Relaxed point defects in La2PdGe6 (Cmce)

Each is one defect in a periodic cell, named by the atoms that it adds and removes. Nearby atoms may have rearranged, and its site needn't be the most stable one. Unless it was free, the lattice is the bulk crystal's, which may come from another functional.

One interstitial H atom (Ge24HLa8Pd4), relaxed in r2SCAN with the lattice free:
37
Lattice="0.0012 -8.2295 -0.0011 4.2319 12.3436 0.0031 0.0079 0.0031 22.4549" pbc="T T T"
H 2.542 5.156 0.629
Ge 0.083 -7.188 0.724
Ge 4.116 9.238 0.79
La 2.101 -1.068 1.885
La 2.11 3.126 1.884
Pd 0.02 -7.197 3.306
Ge 0.005 -4.882 4.395
Ge 0.006 -1.285 4.394
Ge 2.37 1.031 4.395
Ge 1.881 5.146 4.402
Ge 0.011 -5.399 6.836
Ge 0.01 -0.769 6.836
Ge 1.88 1.032 6.836
Ge 2.375 5.146 6.838
Pd 0.011 -3.085 7.921
La 2.123 -1.024 9.354
La 2.12 3.085 9.355
Ge 4.228 5.127 10.454
Ge 4.22 9.274 10.522
Ge 0.039 -5.157 11.932
Ge 0.029 -1.011 12
La 2.138 1.031 13.104
La 2.133 5.142 13.105
Pd 0.015 -5.142 14.529
Ge 0.014 -7.457 15.615
Ge 0.015 -2.83 15.618
Ge 1.884 -1.031 15.618
Ge 2.377 3.085 15.617
Ge 0.015 -6.941 18.055
Ge 0.019 -3.349 18.058
Ge 2.377 -1.031 18.055
Ge 1.887 3.088 18.056
Pd 0.013 -1.031 19.128
La 2.122 1.031 20.556
La 2.141 5.147 20.576
Ge 0.041 -5.099 21.66
Ge 0.049 -1.065 21.73
